Relaxed point defects in ZnCa2N2 (I4/mmm)

Each is one defect in a periodic cell, named by the atoms that it adds and removes. Nearby atoms may have rearranged, and its site needn't be the most stable one. Unless it was free, the lattice is the bulk crystal's, which may come from another functional.

N in place of one Ca atom (Ca23N25Zn12, charge -5), loosely relaxed in r2SCAN:
60
Lattice="7.1427 -7.1427 0 8.9284 1.7857 -6.2521 8.9284 1.7857 6.2521" pbc="T T T"
N 8.936 1.78 -4.565
N 12.504 -1.784 -4.485
Ca 14.347 -3.637 -4.147
Ca 17.785 -3.641 -4.13
Ca 7.213 0.067 -4.13
Ca 10.654 0.06 -4.142
Ca 12.581 -5.36 -2.04
Ca 16.08 -1.867 -2.038
Ca 12.504 -1.787 -2.019
Ca 8.926 -1.709 -2.037
Ca 12.421 1.79 -2.037
N 10.663 -3.627 -1.866
N 14.137 -3.424 -1.89
N 18.047 -3.384 -1.867
N 6.956 -0.188 -1.867
N 10.867 -0.156 -1.881
N 14.337 0.048 -1.868
N 7.131 -3.606 -1.84
N 21.465 -3.566 -1.842
N 3.531 -0.004 -1.839
N 17.864 0.036 -1.838
N 16.075 -5.354 -0.224
Zn 14.622 -3.907 -0.107
Zn 17.538 -3.894 -0.098
Zn 7.467 0.328 -0.101
Zn 10.379 0.336 -0.102
Zn 7.145 -3.6 -0.014
Zn 10.672 -3.613 -0.046
Zn 21.462 -3.575 -0.016
Zn 3.535 0.008 -0.012
Zn 14.326 0.041 -0.048
Zn 17.854 0.029 -0.012
N 7.153 -3.573 1.815
N 10.71 -3.572 1.771
N 21.432 -3.584 1.813
N 14.25 -3.533 1.815
N 17.896 -3.529 1.817
N 3.57 0.017 1.817
N 7.102 -0.034 1.815
N 10.745 -0.034 1.823
N 14.288 0.005 1.77
N 17.847 0 1.817
Ca 12.495 -1.784 1.897
Ca 12.541 -5.354 1.996
Ca 16.073 -5.356 2.007
Ca 5.383 -1.753 2
Ca 16.068 -1.825 1.997
Ca 19.615 -1.812 1.999
Ca 8.926 -1.746 1.997
Ca 12.458 1.783 1.998
Ca 14.287 -3.575 4.145
Ca 10.708 0.007 4.15
Ca 10.733 -3.555 4.182
Ca 17.837 -3.587 4.156
Ca 7.16 0.015 4.155
Ca 14.267 -0.014 4.183
N 16.062 -5.353 4.357
N 12.498 -1.781 4.378
Zn 12.499 -1.783 6.208
Zn 8.927 1.785 6.156

N in place of one Ca atom (Ca23N25Zn12, charge -2, atomic moments summing to 0.6 μB), loosely relaxed in r2SCAN:
60
Lattice="7.1427 -7.1427 0 8.9284 1.7857 -6.2521 8.9284 1.7857 6.2521" pbc="T T T"
Zn 12.498 -1.787 -6.248
N 16.227 -5.184 -4.842
N 12.503 -1.785 -4.425
Ca 14.293 -3.571 -4.102
Ca 17.882 -3.547 -4.071
Ca 7.162 0.021 -4.115
Ca 10.71 0.009 -4.102
N 8.912 1.767 -3.606
Ca 16.027 1.744 -2.098
Ca 8.896 -5.389 -2.016
Ca 12.568 -5.37 -1.985
Ca 5.314 -1.832 -2.015
Ca 12.498 -1.788 -2.001
Ca 16.091 -1.849 -1.972
Ca 8.916 -1.717 -1.982
Ca 19.69 -1.741 -1.987
Ca 12.434 1.799 -1.971
N 7.122 -3.62 -1.782
N 10.672 -3.612 -1.811
N 21.452 -3.566 -1.809
N 14.155 -3.444 -1.783
N 18.028 -3.396 -1.756
N 6.959 -0.181 -1.794
N 10.838 -0.127 -1.782
N 3.521 -0.02 -1.786
N 14.3 0.018 -1.823
N 17.861 0.023 -1.81
Zn 17.546 3.221 -0.284
Zn 7.136 -3.614 0.043
Zn 10.692 -3.607 0.01
Zn 14.288 -3.566 0.005
Zn 21.538 -3.592 0.03
Zn 17.869 -3.543 0.027
Zn 3.525 -0.013 0.039
Zn 7.105 -0.036 -0.013
Zn 10.719 -0.004 0.006
Zn 14.32 0.036 0.003
Zn 17.823 0.132 0.03
N 10.724 -3.571 1.839
N 14.286 -3.562 1.834
N 7.128 -0.02 1.807
N 10.725 -0.006 1.833
N 14.293 0.001 1.83
N 7.144 -3.599 1.875
N 17.865 -3.568 1.854
N 21.461 -3.558 1.872
N 3.543 -0.001 1.871
N 17.871 0.032 1.874
Ca 8.926 1.782 1.914
Ca 12.501 -1.787 2.007
Ca 12.496 -5.367 2.061
Ca 5.346 -1.794 2.059
Ca 8.917 -1.794 2.061
Ca 16.094 -1.778 2.072
Ca 19.633 -1.791 2.066
Ca 12.51 1.805 2.069
N 16.075 -5.353 4.215
Ca 14.305 -3.601 4.193
Ca 10.694 0.01 4.189
N 12.499 -1.787 4.427

N in place of one Ca atom (Ca23N25Zn12, charge -4, atomic moments summing to 0.7 μB), loosely relaxed in r2SCAN:
60
Lattice="7.1427 -7.1427 0 8.9284 1.7857 -6.2521 8.9284 1.7857 6.2521" pbc="T T T"
N 8.935 1.78 -4.587
N 12.503 -1.784 -4.486
Ca 14.344 -3.635 -4.157
Ca 10.656 0.058 -4.15
Ca 17.783 -3.641 -4.149
Ca 7.213 0.069 -4.148
Ca 5.344 -1.794 -2.066
Ca 19.657 -1.774 -2.067
Ca 12.564 -5.36 -2.048
Ca 12.501 -1.787 -2.031
Ca 16.075 -1.846 -2.046
Ca 8.929 -1.728 -2.046
Ca 12.441 1.789 -2.047
N 10.667 -3.618 -1.868
N 14.154 -3.44 -1.882
N 18.021 -3.405 -1.87
N 6.98 -0.164 -1.87
N 10.846 -0.131 -1.871
N 14.328 0.047 -1.869
N 7.132 -3.6 -1.839
N 21.46 -3.567 -1.841
N 3.534 0.002 -1.84
N 17.859 0.033 -1.84
N 8.936 1.782 -0.183
Zn 14.57 -3.857 -0.093
Zn 17.59 -3.834 -0.086
Zn 7.414 0.264 -0.087
Zn 10.435 0.282 -0.079
Zn 7.145 -3.595 -0.013
Zn 10.676 -3.612 -0.047
Zn 21.458 -3.577 -0.016
Zn 3.538 0.011 -0.014
Zn 14.321 0.04 -0.048
Zn 17.852 0.026 -0.014
N 7.15 -3.572 1.813
N 10.716 -3.574 1.773
N 14.269 -3.553 1.809
N 21.43 -3.582 1.811
N 17.878 -3.547 1.813
N 3.57 0.014 1.813
N 7.124 -0.021 1.812
N 10.728 -0.016 1.824
N 14.287 0.001 1.772
N 17.849 -0.001 1.813
Ca 12.494 -1.782 1.903
Ca 12.526 -5.354 2.002
Ca 16.074 -5.354 2.033
Ca 5.379 -1.755 1.997
Ca 8.93 -1.766 2.005
Ca 16.066 -1.808 2.004
Ca 19.617 -1.809 1.997
Ca 12.475 1.782 2.005
Ca 14.287 -3.574 4.151
Ca 17.84 -3.581 4.16
Ca 7.155 0.013 4.161
Ca 10.714 0.002 4.156
N 16.062 -5.353 4.338
N 12.498 -1.783 4.376
Zn 8.931 1.783 6.137
Zn 12.5 -1.784 6.205

N in place of one Zn atom (Ca24N25Zn11, charge +1), loosely relaxed in r2SCAN:
60
Lattice="7.1427 -7.1427 0 8.9284 1.7857 -6.2521 8.9284 1.7857 6.2521" pbc="T T T"
N 16.093 -5.338 -5.08
N 12.496 -1.791 -4.427
Ca 14.24 -3.541 -4.264
Ca 10.741 -0.043 -4.264
Ca 12.497 -5.369 -2.044
Ca 8.948 -5.343 -1.957
Ca 5.373 -1.775 -2.044
Ca 8.913 -1.783 -2.045
Ca 12.495 -1.792 -2.029
Ca 16.07 -1.799 -2.039
Ca 19.623 -1.807 -2.036
Ca 8.908 1.763 -2.013
Ca 12.486 1.784 -2.038
Ca 16.067 1.778 -1.906
N 7.126 -3.608 -1.826
N 10.702 -3.577 -1.821
N 14.299 -3.603 -1.839
N 17.818 -3.606 -1.841
N 21.441 -3.558 -1.826
N 3.538 -0.017 -1.827
N 7.15 0.017 -1.839
N 10.682 0.013 -1.838
N 14.281 -0.002 -1.82
N 17.866 0.011 -1.826
Zn 7.135 -3.592 0.001
Zn 10.714 -3.557 0.001
Zn 14.295 -3.599 -0.001
Zn 17.822 -3.606 0
Zn 21.416 -3.56 0.001
Zn 3.562 -0.018 0.001
Zn 7.143 0.014 -0.001
Zn 10.687 0.01 0.001
Zn 14.275 -0.02 0
Zn 17.862 -0.013 0.001
Zn 21.424 -0.005 0
N 17.433 3.151 -0.003
N 7.131 -3.609 1.829
N 10.703 -3.578 1.822
N 14.301 -3.603 1.838
N 17.82 -3.608 1.84
N 21.442 -3.562 1.827
N 3.541 -0.02 1.828
N 7.154 0.013 1.837
N 10.685 0.013 1.839
N 14.285 -0.003 1.821
N 17.87 0.012 1.827
Ca 16.063 1.778 1.904
Ca 12.498 -5.368 2.045
Ca 8.946 -5.342 1.955
Ca 5.371 -1.775 2.045
Ca 8.91 -1.783 2.046
Ca 12.494 -1.792 2.03
Ca 16.067 -1.799 2.041
Ca 19.621 -1.806 2.038
Ca 8.907 1.764 2.022
Ca 12.485 1.785 2.04
Ca 14.244 -3.543 4.263
Ca 10.744 -0.044 4.264
N 12.494 -1.79 4.427
N 16.086 -5.339 5.069

N in place of one Zn atom (Ca24N25Zn11, charge +3), loosely relaxed in r2SCAN:
60
Lattice="7.1427 -7.1427 0 8.9284 1.7857 -6.2521 8.9284 1.7857 6.2521" pbc="T T T"
N 16.064 -5.347 -5.116
N 12.502 -1.783 -4.424
Ca 14.186 -3.466 -4.201
Ca 10.807 -0.097 -4.202
Ca 12.511 -5.354 -2.019
Ca 9.049 -5.24 -2.036
Ca 5.359 -1.791 -2.008
Ca 8.932 -1.767 -2.021
Ca 12.503 -1.784 -1.999
Ca 16.068 -1.797 -2.025
Ca 19.652 -1.785 -2.014
Ca 15.959 1.666 -2.041
Ca 12.49 1.791 -2.027
Ca 8.931 1.786 -1.894
N 7.144 -3.652 -1.823
N 14.314 -3.601 -1.83
N 17.848 -3.573 -1.829
N 21.518 -3.571 -1.817
N 10.733 -3.544 -1.83
N 3.489 0.001 -1.828
N 7.146 0.012 -1.835
N 10.687 0.034 -1.827
N 14.262 -0.019 -1.822
N 17.858 0.076 -1.821
Zn 3.574 -3.569 0.002
Zn 7.153 -3.602 0
Zn 14.301 -3.589 0.004
Zn 17.859 -3.568 0.005
Zn 21.484 -3.594 0.006
Zn 10.731 -3.547 -0.001
Zn 3.52 0.022 -0.005
Zn 7.14 0.001 -0.002
Zn 10.706 0.019 0.006
Zn 14.273 -0.021 0.006
Zn 17.85 0.026 0.002
N 7.146 -3.653 1.823
N 14.318 -3.606 1.837
N 17.855 -3.575 1.839
N 21.518 -3.573 1.83
N 10.736 -3.55 1.828
N 3.487 -0.001 1.818
N 7.152 0.007 1.831
N 10.692 0.029 1.838
N 14.269 -0.02 1.835
N 17.86 0.077 1.825
Ca 8.934 1.785 1.922
Ca 12.507 -5.358 2.029
Ca 9.044 -5.241 2.043
Ca 5.354 -1.788 2.02
Ca 8.929 -1.772 2.027
Ca 12.503 -1.788 2.001
Ca 16.068 -1.797 2.023
Ca 19.651 -1.778 2.012
Ca 15.959 1.669 2.04
Ca 12.49 1.79 2.021
Ca 14.191 -3.47 4.206
Ca 10.814 -0.102 4.207
N 12.502 -1.783 4.427
N 8.934 1.77 5.022
N 8.927 1.783 6.206

Ca in place of one N atom (Ca25N23Zn12, charge +1), loosely relaxed in r2SCAN:
60
Lattice="7.1427 -7.1427 0 8.9284 1.7857 -6.2521 8.9284 1.7857 6.2521" pbc="T T T"
Zn 8.955 1.763 -6.07
N 12.534 -1.817 -4.524
Ca 10.875 -0.157 -4.395
Ca 14.203 -3.485 -4.263
Ca 9.116 1.61 -2.641
Ca 12.434 -1.721 -2.156
Ca 12.535 -5.331 -2.106
Ca 8.946 -1.817 -2.116
Ca 16.046 -1.818 -2.103
Ca 12.535 1.772 -2.115
Ca 8.988 -5.324 -2.024
N 10.702 0.018 -1.979
Ca 16.043 1.727 -2.025
N 17.76 -3.68 -1.9
N 7.142 -3.575 -1.907
N 10.7 -3.572 -1.926
N 21.443 -3.569 -1.907
N 3.61 -0.014 -1.896
N 14.29 0.02 -1.927
N 17.877 -0.03 -1.896
N 7.266 0.114 -1.89
N 14.346 -3.629 -1.847
Ca 15.421 -4.739 -0.243
Zn 7.146 -3.6 -0.078
Zn 18.001 -3.583 -0.086
Zn 21.467 -3.576 -0.079
Zn 10.937 -3.412 -0.074
Zn 13.62 -2.891 -0.074
Zn 7.144 -0.166 -0.083
Zn 14.127 -0.223 -0.075
Zn 3.585 -0.008 -0.074
Zn 10.742 -0.028 -0.112
Zn 17.86 -0.004 -0.074
N 14.436 -3.724 1.571
N 7.16 -3.651 1.75
N 17.878 -3.599 1.737
N 21.509 -3.587 1.748
N 7.172 -0.02 1.738
N 10.695 0.02 1.746
N 10.743 -3.555 1.794
N 3.523 -0.022 1.751
N 14.276 -0.024 1.793
N 17.878 0.052 1.75
Ca 12.563 -5.329 1.95
Ca 9.103 -5.207 1.904
Ca 15.925 1.617 1.905
Ca 5.408 -1.78 1.974
Ca 8.954 -1.795 1.971
Ca 16.044 -1.849 1.95
Ca 19.639 -1.833 1.971
Ca 12.422 -1.705 2.023
Ca 12.511 1.762 1.973
Ca 9.041 1.683 2.28
Ca 14.309 -3.592 4.13
Ca 10.75 -3.569 4.163
Ca 10.736 -0.019 4.232
Ca 14.278 -0.041 4.161
N 12.512 -1.798 4.372
N 8.954 1.771 4.579
Zn 12.552 -1.838 6.169

Ca in place of one N atom (Ca25N23Zn12, charge +3), loosely relaxed in r2SCAN:
60
Lattice="7.1427 -7.1427 0 8.9284 1.7857 -6.2521 8.9284 1.7857 6.2521" pbc="T T T"
Zn 16.061 -5.349 -6.204
Ca 14.109 -3.146 -4.459
N 12.405 -1.67 -4.476
Ca 10.748 -0.003 -4.22
Ca 14.945 -5.358 -3.31
Ca 8.91 -1.768 -2.074
Ca 12.484 -1.772 -2.065
Ca 16.085 -1.789 -2.083
Ca 12.553 1.806 -2.051
Ca 16.084 1.77 -2.05
Ca 8.908 -5.358 -2.024
Ca 12.354 -5.369 -1.994
Ca 19.675 -1.771 -2.047
N 14.362 -3.632 -1.946
N 7.137 -3.548 -1.883
N 14.274 -0.035 -1.89
N 17.858 -0.016 -1.864
N 7.209 0.07 -1.936
N 17.871 -3.596 -1.813
N 21.444 -3.576 -1.809
N 10.726 -3.544 -1.843
N 3.571 -0.008 -1.848
N 10.719 0.037 -1.811
Ca 9.285 1.804 -1.116
Zn 7.174 -3.551 -0.063
Zn 14.247 -3.559 -0.101
Zn 14.181 -0.126 -0.082
Zn 7.107 -0.012 -0.094
Zn 21.558 -3.573 0.014
Zn 10.713 -3.536 -0.019
Zn 18.041 -3.4 0.007
Zn 10.845 -0.177 0.012
Zn 3.52 -0.004 -0.02
Zn 17.894 -0.015 -0.047
N 14.304 -3.615 1.718
N 7.133 0.003 1.728
N 7.138 -3.584 1.766
N 10.706 -3.581 1.804
N 17.947 -3.558 1.807
N 21.755 -3.566 1.849
N 14.194 -0.127 1.751
N 3.511 0.025 1.808
N 10.714 -0.006 1.806
N 17.857 0.019 1.785
Ca 15.875 1.355 1.799
Ca 9.019 -5.268 2.012
Ca 12.507 -5.348 2.001
Ca 16.065 -1.891 1.992
Ca 8.926 -1.774 1.997
Ca 12.481 -1.846 2.03
Ca 5.353 -1.684 1.987
Ca 19.621 -1.744 2.046
Ca 12.451 1.737 2.013
Ca 8.906 1.757 2.108
Ca 14.29 -3.584 4.2
Ca 14.242 -0.05 4.202
Ca 10.686 0.004 4.208
N 16.064 -5.353 4.442
N 12.498 -1.786 4.4
Zn 12.391 -1.691 6.196

Ca in place of one N atom (Ca25N23Zn12, charge +2, atomic moments summing to 0.5 μB), loosely relaxed in r2SCAN:
60
Lattice="7.1427 -7.1427 0 8.9284 1.7857 -6.2521 8.9284 1.7857 6.2521" pbc="T T T"
Zn 8.952 1.763 -6.077
N 12.539 -1.823 -4.527
Ca 10.887 -0.169 -4.405
Ca 14.205 -3.489 -4.268
Ca 9.145 1.578 -2.697
Ca 12.526 -5.343 -2.102
Ca 8.944 -1.811 -2.11
Ca 16.06 -1.808 -2.101
Ca 12.442 -1.727 -2.149
Ca 12.527 1.773 -2.108
Ca 8.978 -5.336 -2.027
N 10.708 0.007 -1.978
Ca 16.054 1.739 -2.027
N 17.715 -3.71 -1.883
N 7.142 -3.572 -1.904
N 10.715 -3.567 -1.904
N 21.434 -3.569 -1.905
N 3.612 -0.018 -1.892
N 14.284 0.004 -1.905
N 17.878 -0.034 -1.893
N 7.288 0.147 -1.879
N 14.294 -3.577 -1.836
Ca 15.462 -4.763 -0.305
Zn 7.148 -3.602 -0.075
Zn 18.002 -3.569 -0.077
Zn 21.464 -3.576 -0.076
Zn 10.863 -3.471 -0.07
Zn 13.695 -2.963 -0.062
Zn 7.137 -0.158 -0.076
Zn 14.188 -0.149 -0.071
Zn 3.583 -0.009 -0.069
Zn 10.703 0.011 -0.12
Zn 17.86 -0.002 -0.071
N 14.435 -3.717 1.562
N 17.88 -3.591 1.745
N 7.165 -0.023 1.744
N 10.69 0.026 1.728
N 7.163 -3.652 1.753
N 10.757 -3.552 1.778
N 21.51 -3.591 1.752
N 3.518 -0.02 1.757
N 14.269 -0.039 1.778
N 17.879 0.058 1.755
Ca 9.097 -5.211 1.915
Ca 15.928 1.621 1.918
Ca 12.558 -5.348 1.951
Ca 5.403 -1.783 1.978
Ca 8.944 -1.787 1.972
Ca 16.065 -1.842 1.952
Ca 19.64 -1.83 1.976
Ca 12.41 -1.694 2.016
Ca 12.502 1.772 1.973
Ca 9.024 1.695 2.272
Ca 14.308 -3.592 4.146
Ca 10.758 -3.562 4.165
Ca 10.731 -0.013 4.233
Ca 14.278 -0.044 4.162
N 12.515 -1.799 4.36
N 8.949 1.771 4.569
Zn 12.554 -1.839 6.162

Zn in place of one N atom (Ca24N23Zn13, charge +1), loosely relaxed in r2SCAN:
60
Lattice="7.1427 -7.1427 0 8.9284 1.7857 -6.2521 8.9284 1.7857 6.2521" pbc="T T T"
Zn 12.499 -1.785 -6.245
N 12.498 -1.785 -4.409
Zn 8.927 1.785 -4.331
Ca 14.144 -3.432 -4.17
Ca 10.852 -0.132 -4.176
Ca 8.946 -5.343 -2.069
Ca 16.066 1.777 -2.059
Ca 12.53 -5.369 -2.026
Ca 5.325 -1.816 -1.996
Ca 8.915 -1.76 -2.029
Ca 12.5 -1.783 -1.973
Ca 16.088 -1.813 -2.028
Ca 19.672 -1.754 -1.998
Ca 12.476 1.795 -2.026
N 7.139 -3.576 -1.838
N 10.722 -3.562 -1.833
N 14.273 -3.556 -1.788
N 17.881 -3.551 -1.803
N 21.428 -3.57 -1.834
N 3.566 0.003 -1.839
N 7.121 -0.022 -1.795
N 10.728 -0.014 -1.793
N 14.282 -0.007 -1.83
N 17.859 0.007 -1.84
Ca 16.071 -5.356 -1.644
Zn 7.145 -3.637 -0.013
Zn 10.728 -3.552 -0.011
Zn 21.482 -3.58 -0.01
Zn 14.218 -3.502 0.022
Zn 17.932 -3.498 0.006
Zn 7.063 -0.075 0.014
Zn 10.779 -0.067 0.017
Zn 3.51 0.007 -0.01
Zn 14.277 -0.022 -0.009
Zn 17.858 0.064 -0.014
N 7.137 -3.658 1.819
N 14.272 -3.557 1.829
N 21.517 -3.573 1.819
N 10.743 -3.546 1.823
N 17.904 -3.53 1.816
N 3.494 -0.004 1.822
N 7.104 -0.045 1.825
N 10.729 -0.019 1.824
N 14.261 -0.032 1.825
N 17.863 0.085 1.817
Ca 16.069 -5.356 1.897
Ca 12.525 -5.353 2.033
Ca 5.363 -1.775 2.048
Ca 8.932 -1.765 2.028
Ca 12.5 -1.786 2.05
Ca 16.067 -1.809 2.031
Ca 19.634 -1.791 2.047
Ca 12.476 1.776 2.031
Ca 9.086 -5.2 2.067
Ca 15.911 1.624 2.075
N 8.922 1.782 4.124
Ca 14.292 -3.582 4.19
Ca 10.714 0.002 4.179
N 12.5 -1.787 4.448
Zn 8.977 1.785 5.904

Zn in place of one N atom (Ca24N23Zn13, charge +3), loosely relaxed in r2SCAN:
60
Lattice="7.1427 -7.1427 0 8.9284 1.7857 -6.2521 8.9284 1.7857 6.2521" pbc="T T T"
Zn 16.027 -5.363 -6.149
Ca 14.248 -3.204 -4.453
N 12.475 -1.704 -4.48
Ca 10.768 -0.049 -4.216
Zn 14.266 -5.355 -3.053
Ca 8.933 -1.774 -2.09
Ca 12.521 -1.788 -2.073
Ca 16.125 -1.772 -2.085
Ca 16.109 1.774 -2.059
Ca 8.835 -5.363 -2.021
N 14.37 -3.662 -2.02
Ca 19.696 -1.761 -2.022
N 7.196 0.102 -2.005
Ca 12.602 1.79 -2.021
N 7.131 -3.523 -1.893
N 14.317 -0.052 -1.889
N 17.866 -0.005 -1.878
Ca 12.098 -5.373 -1.829
N 17.945 -3.55 -1.805
N 21.484 -3.581 -1.751
N 10.665 -3.526 -1.81
N 3.507 -0.037 -1.797
N 10.79 -0.019 -1.824
Ca 9.315 1.799 -1.658
Zn 14.312 -3.662 -0.149
Zn 7.204 -3.517 -0.073
Zn 14.241 -0.095 -0.074
Zn 17.919 -0.025 -0.062
Zn 7.16 0.09 -0.135
Zn 10.671 -3.495 0.013
Zn 17.986 -3.501 0.024
Zn 3.463 -0.052 0.03
Zn 10.808 -0.084 0.006
Zn 21.578 -3.579 0.074
N 14.311 -3.609 1.67
N 7.138 0.02 1.684
N 10.732 -3.578 1.829
N 17.947 -3.576 1.837
N 7.196 -3.543 1.753
N 14.251 -0.087 1.754
N 3.508 0.018 1.849
N 10.734 -0.003 1.814
N 17.909 -0.025 1.766
Ca 16.009 1.414 1.813
N 21.622 -3.576 1.936
Ca 9.026 -5.259 2.031
Ca 12.512 -5.341 2.023
Ca 16.082 -1.867 1.97
Ca 8.951 -1.756 1.99
Ca 12.501 -1.818 2.002
Ca 19.658 -1.777 2.042
Ca 5.378 -1.699 1.975
Ca 12.484 1.738 2.031
Ca 8.941 1.766 2.052
Ca 14.292 -3.57 4.185
Ca 10.692 -0.01 4.209
Ca 14.257 -0.032 4.182
N 12.523 -1.782 4.387
N 16.055 -5.35 4.489
Zn 12.454 -1.715 6.194

Zn in place of one N atom (Ca24N23Zn13, charge -1, atomic moments summing to 0.8 μB), loosely relaxed in r2SCAN:
60
Lattice="7.1427 -7.1427 0 8.9284 1.7857 -6.2521 8.9284 1.7857 6.2521" pbc="T T T"
Zn 12.507 -1.789 -6.239
Zn 8.947 1.776 -4.464
N 12.507 -1.792 -4.397
Ca 14.167 -3.449 -4.209
Ca 10.849 -0.138 -4.192
Ca 8.905 -5.377 -2.041
Ca 12.509 -5.377 -2.023
Ca 5.328 -1.81 -1.989
Ca 8.909 -1.778 -2.019
Ca 12.504 -1.79 -1.987
Ca 16.093 -1.796 -2.023
Ca 19.67 -1.753 -1.988
Ca 12.495 1.806 -2.018
Ca 16.088 1.805 -2.047
N 7.137 -3.555 -1.832
N 10.72 -3.561 -1.819
N 14.271 -3.559 -1.807
N 17.872 -3.555 -1.809
N 21.413 -3.565 -1.83
N 3.579 -0.003 -1.828
N 7.127 -0.011 -1.814
N 10.729 -0.014 -1.797
N 14.278 -0.009 -1.818
N 17.861 -0.012 -1.829
Ca 8.934 1.786 -1.679
Zn 7.139 -3.692 0.011
Zn 10.721 -3.555 0.002
Zn 21.553 -3.565 0.011
Zn 14.22 -3.506 0.005
Zn 17.926 -3.505 0.002
Zn 7.069 -0.066 -0.002
Zn 10.782 -0.065 0.014
Zn 3.465 -0.001 0.015
Zn 14.282 -0.019 0.003
Zn 17.858 0.112 0.014
N 10.749 -3.542 1.837
N 14.263 -3.548 1.81
N 17.896 -3.544 1.811
N 7.115 -0.034 1.808
N 10.747 -0.026 1.819
N 14.261 -0.036 1.837
N 7.147 -3.585 1.859
N 21.446 -3.572 1.86
N 3.554 -0.004 1.863
N 17.861 0.01 1.862
Ca 8.933 1.786 1.856
Ca 12.527 -5.363 2.045
Ca 8.925 -1.763 2.05
Ca 16.079 -1.813 2.046
Ca 15.926 1.636 2.046
Ca 9.082 -5.208 2.053
Ca 5.376 -1.772 2.053
Ca 12.499 -1.783 2.065
Ca 19.628 -1.805 2.055
Ca 12.485 1.792 2.051
N 16.066 -5.357 4.024
Ca 14.309 -3.592 4.199
Ca 10.679 0.034 4.211
N 12.499 -1.782 4.448
Zn 16.024 -5.339 5.846

Zn in place of one N atom (Ca24N23Zn13, charge +2, atomic moments summing to 0.6 μB), loosely relaxed in r2SCAN:
60
Lattice="7.1427 -7.1427 0 8.9284 1.7857 -6.2521 8.9284 1.7857 6.2521" pbc="T T T"
Zn 12.496 -1.781 -6.249
N 12.494 -1.78 -4.412
Zn 16.042 -5.351 -4.268
Ca 14.118 -3.403 -4.178
Ca 10.867 -0.147 -4.178
Ca 8.963 -5.326 -2.07
Ca 16.047 1.757 -2.061
Ca 12.532 -5.367 -2.033
Ca 5.326 -1.821 -1.996
Ca 8.919 -1.761 -2.032
Ca 12.5 -1.783 -1.964
Ca 16.086 -1.813 -2.033
Ca 19.677 -1.755 -1.997
Ca 12.479 1.796 -2.03
N 7.141 -3.58 -1.842
N 10.729 -3.557 -1.839
N 14.288 -3.571 -1.815
N 17.866 -3.565 -1.82
N 21.436 -3.57 -1.84
N 3.569 0.004 -1.837
N 7.135 -0.008 -1.817
N 10.713 0.002 -1.808
N 14.275 -0.013 -1.838
N 17.859 0.006 -1.841
Ca 8.935 1.785 -1.571
Zn 7.146 -3.637 -0.021
Zn 21.486 -3.578 -0.018
Zn 10.741 -3.545 -0.017
Zn 14.241 -3.523 0.005
Zn 17.925 -3.513 -0.003
Zn 7.076 -0.058 0.001
Zn 10.766 -0.052 0.01
Zn 3.514 0.01 -0.015
Zn 14.262 -0.03 -0.017
Zn 17.854 0.062 -0.02
N 7.14 -3.685 1.808
N 14.287 -3.571 1.813
N 21.547 -3.572 1.81
N 10.753 -3.536 1.817
N 17.903 -3.536 1.808
N 3.468 -0.002 1.814
N 7.107 -0.041 1.813
N 10.72 -0.007 1.818
N 14.248 -0.044 1.817
N 17.861 0.111 1.809
Ca 12.528 -5.349 2.023
Ca 5.363 -1.772 2.038
Ca 8.936 -1.761 2.021
Ca 12.501 -1.789 2.042
Ca 16.065 -1.815 2.021
Ca 19.632 -1.791 2.038
Ca 8.928 1.784 1.964
Ca 12.473 1.773 2.025
Ca 9.113 -5.177 2.062
Ca 15.882 1.593 2.065
Ca 14.276 -3.564 4.183
Ca 10.73 -0.013 4.18
N 8.934 1.781 4.227
N 12.501 -1.786 4.446
Zn 8.952 1.788 5.993
